Relaxed structures from a DFT study of Ir(acac)(CO)2 adsorbed on Ir(111) precovered with 5.0 O per nm²

They can include metastable forms and reference structures, such as a clean host or a free molecule. Learned potentials proposed many of the starting structures, and made any amorphous part.

A slab (C7H7Ir151O12), relaxed in rev-vdW-DF2 with the first 100 atoms held:
177
Lattice="13.643 0 0 -6.8215 11.8152 0 0 0 30" pbc="T T F"
Ir 1.364 0.788 6
Ir 4.093 0.788 6
Ir 6.821 0.788 6
Ir 9.55 0.788 6
Ir 12.279 0.788 6
Ir 0 3.151 6
Ir 2.729 3.151 6
Ir 5.457 3.151 6
Ir 8.186 3.151 6
Ir 10.914 3.151 6
Ir -1.364 5.514 6
Ir 1.364 5.514 6
Ir 4.093 5.514 6
Ir 6.822 5.514 6
Ir 9.55 5.514 6
Ir -2.729 7.877 6
Ir 0 7.877 6
Ir 2.729 7.877 6
Ir 5.457 7.877 6
Ir 8.186 7.877 6
Ir -4.093 10.24 6
Ir -1.364 10.24 6
Ir 1.364 10.24 6
Ir 4.093 10.24 6
Ir 6.822 10.24 6
Ir 0 0 8.228
Ir 2.729 0 8.228
Ir 5.457 0 8.228
Ir 8.186 0 8.228
Ir 10.914 0 8.228
Ir -1.364 2.363 8.228
Ir 1.364 2.363 8.228
Ir 4.093 2.363 8.228
Ir 6.822 2.363 8.228
Ir 9.55 2.363 8.228
Ir -2.729 4.726 8.228
Ir 0 4.726 8.228
Ir 2.729 4.726 8.228
Ir 5.457 4.726 8.228
Ir 8.186 4.726 8.228
Ir -4.093 7.089 8.228
Ir -1.364 7.089 8.228
Ir 1.364 7.089 8.228
Ir 4.093 7.089 8.228
Ir 6.821 7.089 8.228
Ir -5.457 9.452 8.228
Ir -2.729 9.452 8.228
Ir 0 9.452 8.228
Ir 2.729 9.452 8.228
Ir 5.457 9.452 8.228
Ir 0 1.575 10.456
Ir 2.729 1.575 10.456
Ir 5.457 1.575 10.456
Ir 8.186 1.575 10.456
Ir 10.914 1.575 10.456
Ir -1.364 3.938 10.456
Ir 1.364 3.938 10.456
Ir 4.093 3.938 10.456
Ir 6.822 3.938 10.456
Ir 9.55 3.938 10.456
Ir -2.729 6.301 10.456
Ir 0 6.301 10.456
Ir 2.729 6.301 10.456
Ir 5.457 6.301 10.456
Ir 8.186 6.301 10.456
Ir -4.093 8.665 10.456
Ir -1.364 8.665 10.456
Ir 1.364 8.665 10.456
Ir 4.093 8.665 10.456
Ir 6.821 8.665 10.456
Ir -5.457 11.027 10.456
Ir -2.729 11.027 10.456
Ir 0 11.027 10.456
Ir 2.729 11.027 10.456
Ir 5.457 11.027 10.456
Ir 1.364 0.788 12.684
Ir 4.093 0.788 12.684
Ir 6.821 0.788 12.684
Ir 9.55 0.788 12.684
Ir 12.279 0.788 12.684
Ir 0 3.151 12.684
Ir 2.729 3.151 12.684
Ir 5.457 3.151 12.684
Ir 8.186 3.151 12.684
Ir 10.914 3.151 12.684
Ir -1.364 5.514 12.684
Ir 1.364 5.514 12.684
Ir 4.093 5.514 12.684
Ir 6.822 5.514 12.684
Ir 9.55 5.514 12.684
Ir -2.729 7.877 12.684
Ir 0 7.877 12.684
Ir 2.729 7.877 12.684
Ir 5.457 7.877 12.684
Ir 8.186 7.877 12.684
Ir -4.093 10.24 12.684
Ir -1.364 10.24 12.684
Ir 1.364 10.24 12.684
Ir 4.093 10.24 12.684
Ir 6.822 10.24 12.684
Ir -0.004 0.007 14.875
Ir 2.746 0.011 14.923
Ir 5.462 0.001 14.878
Ir 10.908 0.004 14.903
Ir 1.357 2.365 14.871
Ir 4.079 2.37 14.931
Ir 6.838 2.375 14.917
Ir 9.561 2.353 14.887
Ir -2.723 4.718 14.88
Ir 0.009 4.732 14.925
Ir 2.726 4.727 14.868
Ir 5.445 4.711 14.898
Ir 8.194 4.739 14.908
Ir -1.361 7.103 14.904
Ir 1.371 7.079 14.924
Ir 4.101 7.087 14.904
Ir 6.809 7.081 14.894
Ir 9.551 7.076 14.914
Ir -2.731 9.436 14.925
Ir 5.464 9.45 14.897
Ir -5.455 9.468 14.897
Ir 0.009 9.454 14.872
Ir 2.722 9.474 14.948
Ir 1.363 11.809 14.907
Ir 12.266 2.357 14.956
Ir -0.003 1.564 17.113
Ir 5.502 1.607 17.063
Ir 8.171 1.571 17.056
Ir -1.323 3.904 17.12
Ir 1.356 3.942 17.142
Ir 6.859 3.869 17.125
Ir 9.565 3.919 17.066
Ir -2.741 6.279 17.142
Ir 2.744 6.307 17.117
Ir 1.418 8.642 17.115
Ir -4.09 8.653 17.095
Ir 4.127 8.69 17.061
Ir 6.804 8.706 17.133
Ir -5.458 11.031 17.096
Ir -2.721 11.019 17.105
Ir -0.005 11.048 17.114
Ir 5.469 10.976 17.065
Ir 2.798 1.511 17.225
Ir 4.124 3.897 17.211
Ir 0.081 6.253 17.198
Ir 5.452 6.344 17.182
Ir 8.26 6.274 17.182
Ir -1.409 8.662 17.206
Ir 10.99 1.601 17.299
Ir 2.694 10.974 17.316
O 6.852 5.432 18.42
O -1.406 5.469 18.442
O 0.064 7.898 18.438
O 8.179 7.951 18.445
O 1.314 0.732 18.454
O 2.667 3.149 18.451
O 4.049 5.551 18.459
O -1.372 10.318 18.469
C 11.26 1.472 19.246
Ir 9.272 0.999 19.322
C 2.858 10.798 19.273
O 12.029 1.576 20.136
O 9.118 2.836 20.179
O 3.061 10.06 20.17
O 7.564 0.438 20.263
H 8.732 5.328 20.387
H -1.737 11.701 20.379
C 8.05 3.33 20.723
C 6.681 1.253 20.752
C 6.861 2.628 20.941
C 5.404 0.587 21.163
C 8.199 4.755 21.157
H 4.614 1.318 21.368
H 6.025 3.186 21.359
H 7.228 5.221 21.36
H 8.812 4.784 22.073
H -1.235 11.804 22.071

A slab (C7H7Ir151O12), relaxed in rev-vdW-DF2 with the first 100 atoms held:
177
Lattice="13.643 0 0 -6.8215 11.8152 0 0 0 30" pbc="T T F"
Ir 1.364 0.788 6
Ir 4.093 0.788 6
Ir 6.821 0.788 6
Ir 9.55 0.788 6
Ir 12.279 0.788 6
Ir 0 3.151 6
Ir 2.729 3.151 6
Ir 5.457 3.151 6
Ir 8.186 3.151 6
Ir 10.914 3.151 6
Ir -1.364 5.514 6
Ir 1.364 5.514 6
Ir 4.093 5.514 6
Ir 6.822 5.514 6
Ir 9.55 5.514 6
Ir -2.729 7.877 6
Ir 0 7.877 6
Ir 2.729 7.877 6
Ir 5.457 7.877 6
Ir 8.186 7.877 6
Ir -4.093 10.24 6
Ir -1.364 10.24 6
Ir 1.364 10.24 6
Ir 4.093 10.24 6
Ir 6.822 10.24 6
Ir 0 0 8.228
Ir 2.729 0 8.228
Ir 5.457 0 8.228
Ir 8.186 0 8.228
Ir 10.914 0 8.228
Ir -1.364 2.363 8.228
Ir 1.364 2.363 8.228
Ir 4.093 2.363 8.228
Ir 6.822 2.363 8.228
Ir 9.55 2.363 8.228
Ir -2.729 4.726 8.228
Ir 0 4.726 8.228
Ir 2.729 4.726 8.228
Ir 5.457 4.726 8.228
Ir 8.186 4.726 8.228
Ir -4.093 7.089 8.228
Ir -1.364 7.089 8.228
Ir 1.364 7.089 8.228
Ir 4.093 7.089 8.228
Ir 6.821 7.089 8.228
Ir -5.457 9.452 8.228
Ir -2.729 9.452 8.228
Ir 0 9.452 8.228
Ir 2.729 9.452 8.228
Ir 5.457 9.452 8.228
Ir 0 1.575 10.456
Ir 2.729 1.575 10.456
Ir 5.457 1.575 10.456
Ir 8.186 1.575 10.456
Ir 10.914 1.575 10.456
Ir -1.364 3.938 10.456
Ir 1.364 3.938 10.456
Ir 4.093 3.938 10.456
Ir 6.822 3.938 10.456
Ir 9.55 3.938 10.456
Ir -2.729 6.301 10.456
Ir 0 6.301 10.456
Ir 2.729 6.301 10.456
Ir 5.457 6.301 10.456
Ir 8.186 6.301 10.456
Ir -4.093 8.665 10.456
Ir -1.364 8.665 10.456
Ir 1.364 8.665 10.456
Ir 4.093 8.665 10.456
Ir 6.821 8.665 10.456
Ir -5.457 11.027 10.456
Ir -2.729 11.027 10.456
Ir 0 11.027 10.456
Ir 2.729 11.027 10.456
Ir 5.457 11.027 10.456
Ir 1.364 0.788 12.684
Ir 4.093 0.788 12.684
Ir 6.821 0.788 12.684
Ir 9.55 0.788 12.684
Ir 12.279 0.788 12.684
Ir 0 3.151 12.684
Ir 2.729 3.151 12.684
Ir 5.457 3.151 12.684
Ir 8.186 3.151 12.684
Ir 10.914 3.151 12.684
Ir -1.364 5.514 12.684
Ir 1.364 5.514 12.684
Ir 4.093 5.514 12.684
Ir 6.822 5.514 12.684
Ir 9.55 5.514 12.684
Ir -2.729 7.877 12.684
Ir 0 7.877 12.684
Ir 2.729 7.877 12.684
Ir 5.457 7.877 12.684
Ir 8.186 7.877 12.684
Ir -4.093 10.24 12.684
Ir -1.364 10.24 12.684
Ir 1.364 10.24 12.684
Ir 4.093 10.24 12.684
Ir 6.822 10.24 12.684
Ir 2.743 0.007 14.921
Ir 5.465 -0.001 14.876
Ir 10.908 0.006 14.909
Ir 13.635 0.004 14.881
Ir 1.358 2.367 14.87
Ir 4.08 2.353 14.896
Ir 6.835 2.377 14.916
Ir 9.56 2.351 14.887
Ir -2.725 4.719 14.882
Ir 0.01 4.731 14.926
Ir 2.732 4.747 14.898
Ir 5.444 4.712 14.897
Ir 8.191 4.741 14.905
Ir -1.367 7.104 14.906
Ir 1.356 7.082 14.898
Ir 4.108 7.084 14.899
Ir 6.821 7.093 14.866
Ir 9.549 7.076 14.92
Ir -2.733 9.437 14.923
Ir 0.018 9.447 14.903
Ir 5.449 9.442 14.915
Ir -5.458 9.47 14.905
Ir 2.724 9.471 14.946
Ir 1.362 11.808 14.913
Ir 12.266 2.356 14.956
Ir 0.007 1.581 17.118
Ir 5.495 1.606 17.062
Ir 8.168 1.582 17.053
Ir -1.318 3.909 17.116
Ir 4.088 3.932 17.101
Ir 6.829 3.89 17.117
Ir 9.551 3.92 17.065
Ir 1.392 3.971 17.132
Ir -2.747 6.269 17.141
Ir 2.78 6.289 17.116
Ir 5.467 6.266 17.117
Ir 4.161 8.65 17.119
Ir -4.091 8.657 17.105
Ir 6.798 8.705 17.148
Ir -5.452 11.041 17.102
Ir -2.718 11.027 17.106
Ir -0.005 11.048 17.11
Ir 5.467 10.972 17.063
Ir 2.808 1.529 17.225
Ir 0.035 6.234 17.197
Ir 8.245 6.263 17.204
Ir -1.433 8.67 17.188
Ir 1.414 8.684 17.176
Ir 10.997 1.61 17.297
Ir 2.715 11.014 17.323
O 6.782 5.45 18.442
O 2.835 7.825 18.447
O -0.004 7.87 18.415
O 8.167 7.949 18.443
O 1.313 0.75 18.456
O 2.745 3.2 18.457
O -1.433 5.449 18.463
O -1.38 10.325 18.473
C 11.263 1.514 19.246
Ir 9.272 1.048 19.32
C 2.879 10.852 19.287
O 12.028 1.627 20.137
O 9.118 2.879 20.183
O 3.092 10.14 20.2
H 4.979 0.117 20.267
O 7.563 0.482 20.255
H 8.688 5.376 20.379
C 8.055 3.368 20.741
C 6.685 1.291 20.76
C 6.869 2.663 20.968
C 5.403 0.623 21.148
C 8.206 4.792 21.176
H 6.039 3.216 21.405
H 7.242 5.244 21.433
H 4.676 1.335 21.555
H -1.212 11.652 21.889
H 8.869 4.826 22.056

A slab (C7H7Ir151O12), relaxed in rev-vdW-DF2 with the first 100 atoms held:
177
Lattice="13.643 0 0 -6.8215 11.8152 0 0 0 30" pbc="T T F"
Ir 1.364 0.788 6
Ir 4.093 0.788 6
Ir 6.821 0.788 6
Ir 9.55 0.788 6
Ir 12.279 0.788 6
Ir 0 3.151 6
Ir 2.729 3.151 6
Ir 5.457 3.151 6
Ir 8.186 3.151 6
Ir 10.914 3.151 6
Ir -1.364 5.514 6
Ir 1.364 5.514 6
Ir 4.093 5.514 6
Ir 6.822 5.514 6
Ir 9.55 5.514 6
Ir -2.729 7.877 6
Ir 0 7.877 6
Ir 2.729 7.877 6
Ir 5.457 7.877 6
Ir 8.186 7.877 6
Ir -4.093 10.24 6
Ir -1.364 10.24 6
Ir 1.364 10.24 6
Ir 4.093 10.24 6
Ir 6.822 10.24 6
Ir 0 0 8.228
Ir 2.729 0 8.228
Ir 5.457 0 8.228
Ir 8.186 0 8.228
Ir 10.914 0 8.228
Ir -1.364 2.363 8.228
Ir 1.364 2.363 8.228
Ir 4.093 2.363 8.228
Ir 6.822 2.363 8.228
Ir 9.55 2.363 8.228
Ir -2.729 4.726 8.228
Ir 0 4.726 8.228
Ir 2.729 4.726 8.228
Ir 5.457 4.726 8.228
Ir 8.186 4.726 8.228
Ir -4.093 7.089 8.228
Ir -1.364 7.089 8.228
Ir 1.364 7.089 8.228
Ir 4.093 7.089 8.228
Ir 6.821 7.089 8.228
Ir -5.457 9.452 8.228
Ir -2.729 9.452 8.228
Ir 0 9.452 8.228
Ir 2.729 9.452 8.228
Ir 5.457 9.452 8.228
Ir 0 1.575 10.456
Ir 2.729 1.575 10.456
Ir 5.457 1.575 10.456
Ir 8.186 1.575 10.456
Ir 10.914 1.575 10.456
Ir -1.364 3.938 10.456
Ir 1.364 3.938 10.456
Ir 4.093 3.938 10.456
Ir 6.822 3.938 10.456
Ir 9.55 3.938 10.456
Ir -2.729 6.301 10.456
Ir 0 6.301 10.456
Ir 2.729 6.301 10.456
Ir 5.457 6.301 10.456
Ir 8.186 6.301 10.456
Ir -4.093 8.665 10.456
Ir -1.364 8.665 10.456
Ir 1.364 8.665 10.456
Ir 4.093 8.665 10.456
Ir 6.821 8.665 10.456
Ir -5.457 11.027 10.456
Ir -2.729 11.027 10.456
Ir 0 11.027 10.456
Ir 2.729 11.027 10.456
Ir 5.457 11.027 10.456
Ir 1.364 0.788 12.684
Ir 4.093 0.788 12.684
Ir 6.821 0.788 12.684
Ir 9.55 0.788 12.684
Ir 12.279 0.788 12.684
Ir 0 3.151 12.684
Ir 2.729 3.151 12.684
Ir 5.457 3.151 12.684
Ir 8.186 3.151 12.684
Ir 10.914 3.151 12.684
Ir -1.364 5.514 12.684
Ir 1.364 5.514 12.684
Ir 4.093 5.514 12.684
Ir 6.822 5.514 12.684
Ir 9.55 5.514 12.684
Ir -2.729 7.877 12.684
Ir 0 7.877 12.684
Ir 2.729 7.877 12.684
Ir 5.457 7.877 12.684
Ir 8.186 7.877 12.684
Ir -4.093 10.24 12.684
Ir -1.364 10.24 12.684
Ir 1.364 10.24 12.684
Ir 4.093 10.24 12.684
Ir 6.822 10.24 12.684
Ir 0.002 0.034 14.924
Ir 5.453 0.016 14.899
Ir 1.368 2.365 14.939
Ir 4.083 2.372 14.878
Ir 6.818 2.356 14.916
Ir 9.546 2.359 14.877
Ir 12.28 2.35 14.894
Ir -2.722 4.738 14.895
Ir 0.006 4.715 14.868
Ir 5.454 4.742 14.899
Ir 8.176 4.735 14.908
Ir -4.08 7.078 14.892
Ir -1.375 7.092 14.934
Ir 1.367 7.079 14.869
Ir 4.09 7.083 14.872
Ir 6.824 7.105 14.9
Ir 0.014 9.445 14.9
Ir 5.456 9.436 14.936
Ir 8.179 9.448 14.908
Ir -2.741 9.459 14.919
Ir 2.747 9.461 14.925
Ir -4.102 11.802 14.928
Ir 1.353 11.802 14.901
Ir 4.113 11.805 14.899
Ir 2.716 4.717 14.961
Ir -1.393 3.922 16.989
Ir 9.548 3.954 17.044
Ir -0.002 6.31 17.042
Ir 2.722 1.547 17.099
Ir 8.181 1.556 17.12
Ir 10.899 1.577 17.101
Ir 4.125 4.016 17.123
Ir 6.865 3.959 17.107
Ir 8.226 6.237 17.123
Ir 2.722 6.284 17.137
Ir 5.477 6.289 17.122
Ir -4.041 8.623 17.124
Ir -1.345 8.637 17.09
Ir 1.364 8.648 17.099
Ir 0.01 11.008 17.116
Ir 2.73 11.038 17.112
Ir -5.462 11.053 17.132
Ir 5.458 11.051 17.128
Ir 5.52 1.58 17.212
Ir -2.66 6.234 17.243
Ir 4.044 8.716 17.226
Ir 6.845 8.657 17.246
Ir -2.788 10.975 17.202
Ir -0.034 1.608 17.343
Ir 1.467 3.97 17.278
O 5.485 3.251 18.45
O 5.405 7.794 18.45
O -1.316 10.19 18.448
O 4.059 0.804 18.45
O 9.543 0.799 18.458
O 2.633 7.838 18.47
O 8.316 7.78 18.456
O 6.831 10.353 18.47
C 1.69 3.863 19.239
C -0.125 1.531 19.317
Ir -0.324 3.595 19.273
C -2.739 5.836 19.515
H -3.541 6.545 19.756
C 10.545 4.461 19.916
O 11.372 3.499 20.036
H 8.427 4.889 20.026
C -1.439 6.282 19.983
O 2.444 3.929 20.145
O -0.409 5.532 20.052
H -2.038 8.35 20.15
O -0.104 0.849 20.277
H 8.881 3.164 20.31
H -0.274 8.045 20.347
C 9.172 4.211 20.463
C -1.283 7.66 20.543
H 9.212 4.398 21.552
H -1.411 7.587 21.638

A slab (C7H7Ir151O12), relaxed in rev-vdW-DF2 with the first 100 atoms held:
177
Lattice="13.643 0 0 -6.8215 11.8152 0 0 0 30" pbc="T T F"
Ir 1.364 0.788 6
Ir 4.093 0.788 6
Ir 6.821 0.788 6
Ir 9.55 0.788 6
Ir 12.279 0.788 6
Ir 0 3.151 6
Ir 2.729 3.151 6
Ir 5.457 3.151 6
Ir 8.186 3.151 6
Ir 10.914 3.151 6
Ir -1.364 5.514 6
Ir 1.364 5.514 6
Ir 4.093 5.514 6
Ir 6.822 5.514 6
Ir 9.55 5.514 6
Ir -2.729 7.877 6
Ir 0 7.877 6
Ir 2.729 7.877 6
Ir 5.457 7.877 6
Ir 8.186 7.877 6
Ir -4.093 10.24 6
Ir -1.364 10.24 6
Ir 1.364 10.24 6
Ir 4.093 10.24 6
Ir 6.822 10.24 6
Ir 0 0 8.228
Ir 2.729 0 8.228
Ir 5.457 0 8.228
Ir 8.186 0 8.228
Ir 10.914 0 8.228
Ir -1.364 2.363 8.228
Ir 1.364 2.363 8.228
Ir 4.093 2.363 8.228
Ir 6.822 2.363 8.228
Ir 9.55 2.363 8.228
Ir -2.729 4.726 8.228
Ir 0 4.726 8.228
Ir 2.729 4.726 8.228
Ir 5.457 4.726 8.228
Ir 8.186 4.726 8.228
Ir -4.093 7.089 8.228
Ir -1.364 7.089 8.228
Ir 1.364 7.089 8.228
Ir 4.093 7.089 8.228
Ir 6.821 7.089 8.228
Ir -5.457 9.452 8.228
Ir -2.729 9.452 8.228
Ir 0 9.452 8.228
Ir 2.729 9.452 8.228
Ir 5.457 9.452 8.228
Ir 0 1.575 10.456
Ir 2.729 1.575 10.456
Ir 5.457 1.575 10.456
Ir 8.186 1.575 10.456
Ir 10.914 1.575 10.456
Ir -1.364 3.938 10.456
Ir 1.364 3.938 10.456
Ir 4.093 3.938 10.456
Ir 6.822 3.938 10.456
Ir 9.55 3.938 10.456
Ir -2.729 6.301 10.456
Ir 0 6.301 10.456
Ir 2.729 6.301 10.456
Ir 5.457 6.301 10.456
Ir 8.186 6.301 10.456
Ir -4.093 8.665 10.456
Ir -1.364 8.665 10.456
Ir 1.364 8.665 10.456
Ir 4.093 8.665 10.456
Ir 6.821 8.665 10.456
Ir -5.457 11.027 10.456
Ir -2.729 11.027 10.456
Ir 0 11.027 10.456
Ir 2.729 11.027 10.456
Ir 5.457 11.027 10.456
Ir 1.364 0.788 12.684
Ir 4.093 0.788 12.684
Ir 6.821 0.788 12.684
Ir 9.55 0.788 12.684
Ir 12.279 0.788 12.684
Ir 0 3.151 12.684
Ir 2.729 3.151 12.684
Ir 5.457 3.151 12.684
Ir 8.186 3.151 12.684
Ir 10.914 3.151 12.684
Ir -1.364 5.514 12.684
Ir 1.364 5.514 12.684
Ir 4.093 5.514 12.684
Ir 6.822 5.514 12.684
Ir 9.55 5.514 12.684
Ir -2.729 7.877 12.684
Ir 0 7.877 12.684
Ir 2.729 7.877 12.684
Ir 5.457 7.877 12.684
Ir 8.186 7.877 12.684
Ir -4.093 10.24 12.684
Ir -1.364 10.24 12.684
Ir 1.364 10.24 12.684
Ir 4.093 10.24 12.684
Ir 6.822 10.24 12.684
Ir 2.743 0.007 14.922
Ir 10.909 0.004 14.904
Ir 13.637 0.004 14.877
Ir 1.357 2.363 14.873
Ir 4.081 2.375 14.929
Ir 6.835 2.361 14.902
Ir 9.56 2.352 14.884
Ir -2.722 4.717 14.877
Ir 0.01 4.733 14.922
Ir 2.725 4.731 14.87
Ir 5.44 4.729 14.925
Ir 8.195 4.742 14.906
Ir -4.077 7.079 14.894
Ir -1.355 7.105 14.901
Ir 1.368 7.079 14.927
Ir 4.085 7.096 14.872
Ir 6.807 7.08 14.895
Ir -2.731 9.438 14.921
Ir 5.463 9.449 14.905
Ir 0.015 9.454 14.876
Ir 8.18 9.456 14.916
Ir -1.359 11.813 14.875
Ir 1.367 11.803 14.905
Ir 12.266 2.356 14.955
Ir 2.731 9.474 14.962
Ir -0.01 1.568 17.122
Ir 5.498 1.597 17.061
Ir 8.172 1.571 17.052
Ir -1.328 3.912 17.113
Ir 1.358 3.935 17.14
Ir 6.868 3.927 17.061
Ir 9.521 3.941 17.064
Ir -2.721 6.271 17.13
Ir 2.728 6.287 17.139
Ir 8.225 6.252 17.127
Ir -4.082 8.634 17.091
Ir 1.445 8.633 17.135
Ir 4.08 8.687 17.113
Ir -5.456 11.021 17.101
Ir -2.712 11.025 17.1
Ir 5.465 11.023 17.065
Ir -0.009 11.054 17.11
Ir 2.797 1.508 17.215
Ir 4.16 3.904 17.211
Ir 0.073 6.244 17.198
Ir 5.505 6.261 17.209
Ir -1.418 8.664 17.206
Ir 6.852 8.732 17.188
Ir 10.977 1.626 17.305
Ir 2.702 10.97 17.321
O 1.318 0.735 18.45
O 2.694 3.147 18.434
O 8.257 7.827 18.448
O 0.06 7.903 18.424
O 5.434 7.925 18.427
O -1.407 5.463 18.453
O 4.051 5.529 18.461
O -1.374 10.318 18.47
Ir 9.251 1.014 19.322
C 11.233 1.52 19.254
C 2.858 10.821 19.284
O 11.991 1.644 20.15
O 9.045 2.863 20.147
H 8.384 5.376 20.08
O 3.064 10.087 20.183
O 7.537 0.439 20.253
H -1.686 11.547 20.446
C 7.938 3.358 20.609
C 6.623 1.247 20.685
C 6.757 2.638 20.804
C 8.023 4.812 20.955
C 5.36 0.568 21.121
H 4.519 1.271 21.156
H 5.891 3.19 21.167
H 7.056 5.215 21.275
H 8.766 4.952 21.755
H 5.51 0.147 22.129

A slab (C7H7Ir151O12), relaxed in rev-vdW-DF2 with the first 100 atoms held:
177
Lattice="13.643 0 0 -6.8215 11.8152 0 0 0 30" pbc="T T F"
Ir 1.364 0.788 6
Ir 4.093 0.788 6
Ir 6.821 0.788 6
Ir 9.55 0.788 6
Ir 12.279 0.788 6
Ir 0 3.151 6
Ir 2.729 3.151 6
Ir 5.457 3.151 6
Ir 8.186 3.151 6
Ir 10.914 3.151 6
Ir -1.364 5.514 6
Ir 1.364 5.514 6
Ir 4.093 5.514 6
Ir 6.822 5.514 6
Ir 9.55 5.514 6
Ir -2.729 7.877 6
Ir 0 7.877 6
Ir 2.729 7.877 6
Ir 5.457 7.877 6
Ir 8.186 7.877 6
Ir -4.093 10.24 6
Ir -1.364 10.24 6
Ir 1.364 10.24 6
Ir 4.093 10.24 6
Ir 6.822 10.24 6
Ir 0 0 8.228
Ir 2.729 0 8.228
Ir 5.457 0 8.228
Ir 8.186 0 8.228
Ir 10.914 0 8.228
Ir -1.364 2.363 8.228
Ir 1.364 2.363 8.228
Ir 4.093 2.363 8.228
Ir 6.822 2.363 8.228
Ir 9.55 2.363 8.228
Ir -2.729 4.726 8.228
Ir 0 4.726 8.228
Ir 2.729 4.726 8.228
Ir 5.457 4.726 8.228
Ir 8.186 4.726 8.228
Ir -4.093 7.089 8.228
Ir -1.364 7.089 8.228
Ir 1.364 7.089 8.228
Ir 4.093 7.089 8.228
Ir 6.821 7.089 8.228
Ir -5.457 9.452 8.228
Ir -2.729 9.452 8.228
Ir 0 9.452 8.228
Ir 2.729 9.452 8.228
Ir 5.457 9.452 8.228
Ir 0 1.575 10.456
Ir 2.729 1.575 10.456
Ir 5.457 1.575 10.456
Ir 8.186 1.575 10.456
Ir 10.914 1.575 10.456
Ir -1.364 3.938 10.456
Ir 1.364 3.938 10.456
Ir 4.093 3.938 10.456
Ir 6.822 3.938 10.456
Ir 9.55 3.938 10.456
Ir -2.729 6.301 10.456
Ir 0 6.301 10.456
Ir 2.729 6.301 10.456
Ir 5.457 6.301 10.456
Ir 8.186 6.301 10.456
Ir -4.093 8.665 10.456
Ir -1.364 8.665 10.456
Ir 1.364 8.665 10.456
Ir 4.093 8.665 10.456
Ir 6.821 8.665 10.456
Ir -5.457 11.027 10.456
Ir -2.729 11.027 10.456
Ir 0 11.027 10.456
Ir 2.729 11.027 10.456
Ir 5.457 11.027 10.456
Ir 1.364 0.788 12.684
Ir 4.093 0.788 12.684
Ir 6.821 0.788 12.684
Ir 9.55 0.788 12.684
Ir 12.279 0.788 12.684
Ir 0 3.151 12.684
Ir 2.729 3.151 12.684
Ir 5.457 3.151 12.684
Ir 8.186 3.151 12.684
Ir 10.914 3.151 12.684
Ir -1.364 5.514 12.684
Ir 1.364 5.514 12.684
Ir 4.093 5.514 12.684
Ir 6.822 5.514 12.684
Ir 9.55 5.514 12.684
Ir -2.729 7.877 12.684
Ir 0 7.877 12.684
Ir 2.729 7.877 12.684
Ir 5.457 7.877 12.684
Ir 8.186 7.877 12.684
Ir -4.093 10.24 12.684
Ir -1.364 10.24 12.684
Ir 1.364 10.24 12.684
Ir 4.093 10.24 12.684
Ir 6.822 10.24 12.684
Ir 2.728 0.018 14.909
Ir 5.457 0.001 14.882
Ir 10.908 0.01 14.922
Ir -1.353 2.365 14.907
Ir 1.358 2.368 14.877
Ir 4.089 2.352 14.916
Ir 6.821 2.382 14.902
Ir 9.54 2.355 14.897
Ir -2.722 4.737 14.905
Ir -0.001 4.727 14.928
Ir 2.722 4.729 14.886
Ir 5.439 4.72 14.904
Ir 8.2 4.719 14.901
Ir -1.365 7.083 14.88
Ir 1.363 7.083 14.887
Ir 4.107 7.095 14.912
Ir 6.821 7.089 14.879
Ir 9.536 7.081 14.906
Ir -2.715 9.443 14.909
Ir 2.72 9.449 14.928
Ir -5.44 9.462 14.921
Ir -0.007 9.459 14.916
Ir 5.454 9.454 14.877
Ir 1.378 11.808 14.903
Ir 6.81 11.805 14.902
Ir -0.021 1.546 17.13
Ir 5.452 1.592 17.117
Ir 8.191 1.585 17.112
Ir 10.92 1.597 17.114
Ir 4.09 3.926 17.108
Ir 9.56 3.934 17.122
Ir -1.317 3.967 17.142
Ir 6.824 3.955 17.107
Ir -2.765 6.301 17.128
Ir 2.78 6.332 17.069
Ir 5.422 6.329 17.147
Ir 8.17 6.283 17.114
Ir 4.115 8.601 17.135
Ir -4.134 8.682 17.128
Ir 1.342 8.658 17.096
Ir 6.867 8.683 17.07
Ir -5.464 10.984 17.126
Ir -2.726 11.028 17.079
Ir 0.006 11.026 17.119
Ir 5.453 11.021 17.108
Ir 2.785 1.552 17.208
Ir 1.324 3.991 17.167
Ir 0.029 6.243 17.167
Ir -1.352 8.721 17.214
Ir 2.71 11.044 17.218
O 1.322 0.735 18.438
O 6.808 0.813 18.415
O 2.701 3.234 18.446
O 10.934 3.171 18.448
O 6.794 5.526 18.448
O -2.801 7.876 18.438
O 4.154 10.174 18.421
O 0.052 7.814 18.454
H -2.797 10.828 19.631
H 6.967 3.868 20.372
C 2.306 9.553 20.484
Ir 1.788 11.333 20.52
C 10.383 0.054 20.605
O 2.605 8.442 20.561
O -0.166 10.764 20.588
O 11.472 0.417 20.714
C -2.51 10.832 20.709
C -1.185 11.52 20.828
O 8.039 1.441 20.863
H -2.437 9.781 21.017
C 5.689 1.074 21.116
C 6.843 1.868 21.098
H 4.742 1.577 21.31
C 6.749 3.347 21.319
H -3.307 11.353 21.254
H 5.755 3.652 21.664
H 7.514 3.666 22.042
